Relaxed surfaces of MgAu (I41/amd)

Miller indices refer to the conventional cell with roughly a = 4.0 Å, c = 26.4 Å. A slab's termination, or an adsorbate's site, needn't be the most stable one. Unless it was free, the lattice is the bulk crystal's, which may come from another functional.

A (116) slab (30 Au and 30 Mg atoms), relaxed in r2SCAN with the first 12 atoms held:
60
Lattice="5.6346 0 0 0 15.6996 0 0 0 23.8255" pbc="T T F"
Au 1.409 2.472 11.916
Mg 4.226 2.459 11.908
Mg 0 5.083 11.913
Au 2.817 5.083 11.913
Au 1.409 7.694 11.909
Mg 4.226 7.706 11.917
Au 0 10.322 11.916
Mg 2.817 10.309 11.908
Mg 1.409 12.933 11.913
Au 4.226 12.933 11.913
Au 0 15.544 11.909
Mg 2.817 15.556 11.917
Mg 1.808 7.666 6.775
Mg 5.235 15.516 6.775
Mg 5.306 5.16 7.043
Mg 1.737 13.01 7.043
Au 0.739 2.486 7.112
Mg 3.614 2.488 7.122
Au 2.471 4.983 7.144
Au 0.669 10.336 7.112
Mg 3.429 10.337 7.122
Au 4.572 12.833 7.144
Au 2.374 0.031 7.287
Au 4.669 7.881 7.287
Mg 3.276 6.514 9.329
Mg 3.768 14.364 9.329
Au 0.479 6.403 9.443
Au 0.929 14.253 9.443
Mg 0.289 1.229 9.513
Mg 1.719 3.872 9.51
Au 4.534 3.94 9.523
Mg 1.12 9.079 9.513
Mg 5.324 11.722 9.51
Au 2.509 11.79 9.523
Au 3.148 1.38 9.687
Au 3.896 9.23 9.687
Au 3.896 0.936 14.138
Au 3.148 8.786 14.138
Mg 1.12 1.087 14.312
Au 4.534 6.225 14.302
Mg 1.719 6.293 14.315
Mg 0.289 8.937 14.312
Au 2.509 14.075 14.302
Mg 5.324 14.143 14.315
Au 0.479 3.763 14.382
Au 0.929 11.612 14.382
Mg 3.276 3.652 14.496
Mg 3.768 11.501 14.496
Au 4.669 2.285 16.538
Au 2.374 10.135 16.538
Au 2.471 5.183 16.682
Au 0.739 7.68 16.714
Mg 3.614 7.678 16.703
Au 4.572 13.033 16.682
Au 0.669 15.529 16.714
Mg 3.429 15.528 16.703
Mg 5.306 5.006 16.783
Mg 1.737 12.856 16.783
Mg 1.808 2.5 17.051
Mg 5.235 10.35 17.051

A (001) slab (6 Au and 6 Mg atoms), relaxed in r2SCAN with the first 4 atoms held:
12
Lattice="3.9842 0 0 0 3.9842 0 0 0 25.3518" pbc="T T F"
Au 0 0 11.577
Mg 1.992 1.992 11.577
Mg 1.992 0 13.79
Au 0 1.992 13.775
Mg 1.992 1.992 6.921
Au 0 0 7.317
Mg 0 1.992 9.292
Au 1.992 0 9.453
Au 0 0 15.924
Mg 1.992 1.992 16.061
Au 0 1.992 18.047
Mg 1.992 0 18.449

A (118) slab (30 Au and 30 Mg atoms), relaxed in r2SCAN with the first 24 atoms held:
60
Lattice="5.6346 0 0 2.8173 17.3792 0 0 0 24.6904" pbc="T T F"
Au 1.409 5.352 10.377
Mg 4.226 5.363 10.387
Mg 2.817 7.943 10.733
Au 5.635 7.954 10.743
Au 4.226 10.541 11.096
Mg 7.043 10.541 11.096
Au 5.635 13.128 11.449
Mg 2.817 13.139 11.459
Mg 4.226 15.719 11.806
Au 7.043 15.73 11.815
Mg 2.817 0.938 12.169
Au 5.635 0.938 12.169
Mg 1.409 3.536 12.531
Au 4.226 3.525 12.522
Au 2.817 6.127 12.888
Mg 5.635 6.116 12.878
Mg 4.226 8.714 13.241
Au 7.043 8.714 13.241
Au 2.817 11.301 13.594
Mg 5.635 11.313 13.604
Au 4.226 13.903 13.96
Mg 7.043 13.892 13.951
Mg 2.817 16.49 14.313
Au 5.635 16.49 14.313
Mg 3.216 16.629 7.292
Au 6.049 16.923 7.331
Mg 1.943 1.942 7.409
Au 4.788 1.906 7.537
Mg 3.433 4.582 7.57
Au 6.248 4.354 7.703
Mg 1.159 7.006 8.138
Au 3.939 7.173 8.321
Mg 5.216 9.673 8.529
Au 2.394 9.646 8.619
Mg 3.677 12.31 8.682
Au 6.519 12.092 8.882
Mg 5.745 14.775 9.041
Au 2.946 14.897 9.374
Mg 4.368 0.127 9.714
Au 1.543 0.24 9.734
Au 3.008 2.819 9.945
Mg 5.816 2.78 9.941
Au 1.458 1.713 14.651
Mg 4.27 1.74 14.696
Au 5.621 4.303 14.946
Mg 2.801 4.419 15
Au 3.606 7.115 15.564
Mg 6.418 7.018 15.725
Au 5.139 9.636 15.714
Mg 2.344 9.619 15.799
Au 6.675 12.103 16.022
Mg 3.891 12.314 16.2
Au 3.377 15.005 16.565
Mg 6.2 14.727 16.727
Au 4.744 0.053 16.813
Mg 1.961 0.026 16.858
Au 3.235 2.582 17.1
Mg 6.003 2.557 17.226
Au 1.61 4.958 17.353
Mg 4.403 5.213 17.425

A (114) slab (24 Au and 24 Mg atoms), relaxed in r2SCAN with the first 20 atoms held:
48
Lattice="5.6346 0 0 2.8173 14.3803 0 0 0 24.2611" pbc="T T F"
Mg 2.817 13.276 10.187
Au 5.635 13.276 10.187
Au 4.226 10.702 10.621
Mg 7.043 10.688 10.615
Au 2.817 8.109 11.048
Mg 5.635 8.122 11.054
Au 1.409 5.534 11.483
Mg 4.226 5.534 11.483
Mg 5.635 2.946 11.911
Au 2.817 2.96 11.917
Mg 1.409 0.38 12.35
Au 4.226 0.367 12.344
Au 2.817 12.173 12.779
Mg 5.635 12.173 12.779
Mg 4.226 9.584 13.207
Au 7.043 9.598 13.213
Mg 2.817 7.019 13.646
Au 5.635 7.005 13.64
Mg 1.409 4.43 14.075
Au 4.226 4.43 14.075
Mg 1.054 2.215 7.298
Mg 6.26 14.137 7.326
Au 3.852 2.419 7.408
Au 3.441 13.945 7.583
Mg 4.762 11.606 8.022
Au 7.545 11.607 8.099
Mg 3.128 9.064 8.435
Au 5.973 9.142 8.552
Mg 6.861 6.561 8.705
Au 4.091 6.54 8.925
Au 5.548 4.068 9.181
Mg 2.681 4.075 9.268
Mg 4.011 1.443 9.849
Au 1.162 1.457 9.92
Au 5.881 1.87 14.341
Mg 3.032 1.884 14.412
Mg 7.179 13.632 14.993
Au 4.312 13.638 15.08
Au 5.77 11.167 15.337
Mg 2.999 11.146 15.556
Au 3.887 8.564 15.709
Mg 6.733 8.643 15.826
Au 2.315 6.1 16.162
Mg 5.098 6.101 16.239
Au 0.785 3.762 16.678
Au 3.192 0.907 16.854
Mg 3.601 3.57 16.935
Mg 0.354 1.111 16.963
